Relaxed point defects in CuGaHg2Be2Te6 (C2)

Each is one defect in a periodic cell, named by the atoms that it adds and removes. Nearby atoms may have rearranged, and its site needn't be the most stable one. Unless it was free, the lattice is the bulk crystal's, which may come from another functional.

One interstitial H atom (Be8Cu4Ga4HHg8Te24, charge +1), loosely relaxed in r2SCAN+rVV10:
49
Lattice="3.0555 8.901 6.0537 3.0555 -8.901 6.0537 12.2338 0 0.0155" pbc="T T T"
Te 1.643 1.393 1.275
Te 7.751 1.41 1.289
Te 4.763 -1.509 1.686
Te 10.901 -1.465 1.708
Hg 12.111 2.768 2.937
Be 12.232 -3.077 3.039
Ga 3.064 -0.005 3.027
Hg 6.129 2.887 3.026
Be 6.077 -3.059 3.071
Ga 9.17 0.048 3.067
Te 7.464 -1.492 4.368
Te 13.577 -1.501 4.366
Te 14.159 4.256 4.396
Te 4.825 -4.487 4.595
Te 10.971 -4.488 4.572
Te 7.909 4.412 4.57
Te 4.507 1.387 4.763
Te 10.603 1.409 4.827
H 13.228 5.245 5.421
Hg 9.178 -2.909 6.027
Cu 3.057 8.798 6.033
Be 6.11 -5.951 6.057
Be 12.224 -5.961 6.059
Hg 15.267 -2.92 6.074
Cu 6.136 -0.105 6.061
Cu 12.24 -0.126 6.063
Be 3.118 2.895 6.077
Be 9.152 2.949 6.059
Hg 6.111 5.968 6.061
Cu 9.171 8.796 6.069
Hg 11.78 6.396 6.443
Te 7.746 1.411 7.344
Te 13.87 1.398 7.324
Te 7.4 -4.492 7.529
Te 13.464 -4.479 7.547
Te 4.318 4.405 7.546
Te 10.385 4.352 7.632
Te 4.76 -1.491 7.718
Te 10.863 -1.498 7.733
Be 6.181 -2.994 9.022
Be 12.19 -3.072 9.076
Ga 9.185 0.028 9.087
Ga 15.33 0.044 9.082
Hg 12.278 2.845 9.112
Hg 6.126 2.886 9.084
Te 13.537 -1.449 10.349
Te 7.482 -1.487 10.424
Te 10.597 1.417 10.845
Te 16.721 1.42 10.845

One interstitial H atom (Be8Cu4Ga4HHg8Te24, charge -1), loosely relaxed in r2SCAN+rVV10:
49
Lattice="3.0555 8.901 6.0537 3.0555 -8.901 6.0537 12.2338 0 0.0155" pbc="T T T"
Te 1.574 1.449 1.284
Te 7.701 1.428 1.254
Te 10.825 -1.517 1.632
Te 4.734 -1.453 1.652
Be 6.125 -2.992 2.976
Be 12.196 -3.009 3.02
Ga 3.021 0.048 3.012
Ga 9.184 0.044 2.967
Hg 6.106 2.907 3.035
Hg 12.287 3.075 3.086
Te 7.541 -1.513 4.32
Te 13.551 -1.474 4.365
Te 10.965 -4.482 4.547
Te 7.908 4.446 4.543
Te 4.931 -4.397 4.591
Te 14.159 4.394 4.606
Te 10.564 1.467 4.714
Te 4.525 1.335 4.759
Hg 12.25 5.977 5.794
Cu 6.19 -0.177 5.991
Cu 12.104 -0.123 5.984
Hg 6.1 6.009 5.994
Be 6.102 -5.957 6.071
Be 12.21 -5.942 6.067
Hg 9.155 -2.977 6.062
Hg 15.237 -2.919 6.058
Be 9.138 2.957 6.055
Cu 15.269 8.801 6.068
Be 3.585 2.278 6.816
Te 7.676 1.46 7.331
Te 13.616 1.458 7.302
Te 10.412 4.5 7.462
Te 7.351 -4.484 7.559
Te 13.442 -4.452 7.558
Te 4.321 4.476 7.568
Te 4.771 -1.514 7.654
Te 10.81 -1.479 7.73
H 4.28 1.457 7.747
Ga 15.48 0.338 8.802
Be 6.028 -3.037 9.068
Be 12.24 -2.955 9.105
Ga 9.117 0.062 9.056
Hg 12.109 3.016 9.101
Hg 6.144 3.049 9.172
Te 13.644 -1.376 10.309
Te 7.424 -1.467 10.393
Te 10.566 1.429 10.82
Te 16.726 1.474 10.867
Cu 12.231 -0.12 12.03

One interstitial H atom (Be8Cu4Ga4HHg8Te24, charge -3), relaxed in r2SCAN+rVV10:
49
Lattice="3.0555 8.901 6.0537 3.0555 -8.901 6.0537 12.2338 0 0.0155" pbc="T T T"
Cu 6.695 -0.632 0.442
H 7.737 -1.548 1.284
Te 1.574 1.485 1.278
Te 7.816 1.471 1.367
Te 4.685 -1.618 1.716
Te 11.026 -1.469 1.717
Be 6.046 -3.229 3.023
Ga 2.978 0.021 2.961
Ga 9.255 -0.001 3.019
Hg 6.099 3.048 3
Be 12.297 -3.041 3.057
Hg 12.256 3 3.109
Te 7.438 -1.591 4.256
Te 13.63 -1.516 4.427
Te 4.857 -4.71 4.544
Te 7.965 4.57 4.47
Te 10.966 -4.404 4.57
Te 4.341 1.508 4.645
Te 13.855 4.648 4.689
Te 10.614 1.425 4.769
Te 7.923 -7.44 5.421
Cu 5.916 -0.183 5.729
Be 9.046 2.913 5.905
Hg 6.009 6.075 5.89
Be 12.224 -5.921 6.004
Hg 3.153 -3.05 5.977
Be 15.188 3.083 6.008
Hg 9.157 -2.76 6.129
Cu 12.233 -0.116 6.061
Be 6.231 -5.939 6.191
Hg 11.897 6.088 6.494
Te 7.534 1.362 6.878
Te 13.791 1.528 7.289
Te 13.494 -4.486 7.492
Te 4.321 4.437 7.514
Te 4.734 -1.437 7.634
Te 7.273 -4.291 7.651
Te 10.302 4.076 7.657
Te 10.795 -1.326 7.773
Be 12.205 -2.926 8.882
Ga 15.241 0.061 8.943
Hg 6.136 2.679 8.854
Be 6.027 -2.871 9.185
Ga 9.246 0.782 9.194
Hg 12.191 2.707 9.342
Te 13.642 -1.511 10.209
Te 7.478 -1.306 10.312
Te 16.659 1.408 10.766
Cu 6.113 -0.065 12.047

One interstitial H atom (Be8Cu4Ga4HHg8Te24, charge -2, atomic moments summing to 0.7 μB), loosely relaxed in r2SCAN+rVV10:
49
Lattice="3.0555 8.901 6.0537 3.0555 -8.901 6.0537 12.2338 0 0.0155" pbc="T T T"
Te 1.502 1.482 1.19
Te 7.7 1.439 1.255
Te 4.769 -1.456 1.645
Te 10.807 -1.527 1.638
Be 6.144 -2.996 2.945
Be 12.179 -3.005 3.047
Ga 3.025 0.136 2.99
Ga 9.176 0.054 2.965
Hg 6.085 2.875 3.071
Hg 12.292 3.055 3.07
Te 7.553 -1.526 4.317
Te 13.531 -1.472 4.353
Te 7.905 4.452 4.534
Te 10.967 -4.511 4.553
Te 4.936 -4.376 4.555
Te 14.163 4.39 4.592
Te 10.554 1.465 4.717
Te 4.573 1.335 4.846
Hg 12.236 5.967 5.773
Be 6.072 -5.944 6.043
Hg 15.234 -2.894 6.034
Cu 6.224 -0.212 6.016
Cu 12.08 -0.155 5.967
Hg 6.116 6.025 6.016
Cu 9.191 8.773 5.982
Be 12.235 -5.931 6.099
Hg 9.156 -3.012 6.07
Be 9.13 2.962 6.052
Cu 15.257 8.751 6.056
Be 3.597 2.308 6.84
Te 13.608 1.463 7.213
Te 7.674 1.459 7.334
Te 10.429 4.474 7.468
Te 7.338 -4.511 7.567
Te 13.448 -4.425 7.579
Te 4.319 4.5 7.595
Te 4.769 -1.514 7.659
Te 10.797 -1.482 7.734
H 4.291 1.477 7.768
Ga 15.479 0.398 8.798
Be 6.029 -3.041 9.054
Be 12.234 -2.944 9.112
Ga 9.12 0.079 9.066
Hg 12.134 2.948 9.085
Hg 6.129 3.032 9.19
Te 13.64 -1.365 10.299
Te 7.43 -1.484 10.382
Te 10.563 1.423 10.848
Te 16.752 1.48 10.922

One interstitial H atom (Be8Cu4Ga4HHg8Te24, atomic moments summing to 0.6 μB), relaxed in r2SCAN+rVV10:
49
Lattice="3.0555 8.901 6.0537 3.0555 -8.901 6.0537 12.2338 0 0.0155" pbc="T T T"
Cu 6.079 -0.054 0.046
Te 1.628 1.396 1.263
Te 7.756 1.418 1.301
Te 4.752 -1.481 1.705
Te 10.879 -1.452 1.73
Be 12.235 -3.026 3.035
Ga 3.049 0.026 3.038
Hg 12.139 2.812 2.987
Hg 6.111 2.88 3.042
Be 6.057 -3.036 3.094
Ga 9.182 0.038 3.065
Te 14.331 4.122 4.278
Te 7.478 -1.498 4.378
Te 13.569 -1.472 4.391
Te 11.009 -4.499 4.543
Te 4.799 -4.464 4.614
Te 7.905 4.424 4.572
Te 4.55 1.34 4.795
Te 10.58 1.436 4.843
H 13.186 5.16 5.334
Hg 9.227 -2.925 5.993
Be 12.233 -5.958 6.07
Be 6.095 -5.942 6.053
Hg 15.24 -2.897 6.1
Cu 6.142 -0.168 6.099
Cu 12.236 -0.08 6.08
Be 3.155 2.88 6.064
Be 9.127 2.957 6.094
Hg 6.121 5.986 6.062
Cu 15.281 8.784 6.061
Hg 11.946 6.146 6.226
Te 13.881 1.427 7.338
Te 7.719 1.4 7.356
Te 7.445 -4.489 7.477
Te 4.31 4.431 7.54
Te 13.452 -4.466 7.575
Te 10.853 -1.478 7.727
Te 10.316 4.384 7.658
Te 4.745 -1.516 7.767
Be 6.22 -3.043 9.003
Be 12.187 -3.023 9.09
Ga 9.17 0.027 9.098
Ga 15.286 0.028 9.108
Hg 6.102 2.905 9.087
Hg 12.237 2.898 9.078
Te 7.469 -1.498 10.422
Te 13.474 -1.395 10.382
Te 10.582 1.444 10.833
Te 16.717 1.413 10.85
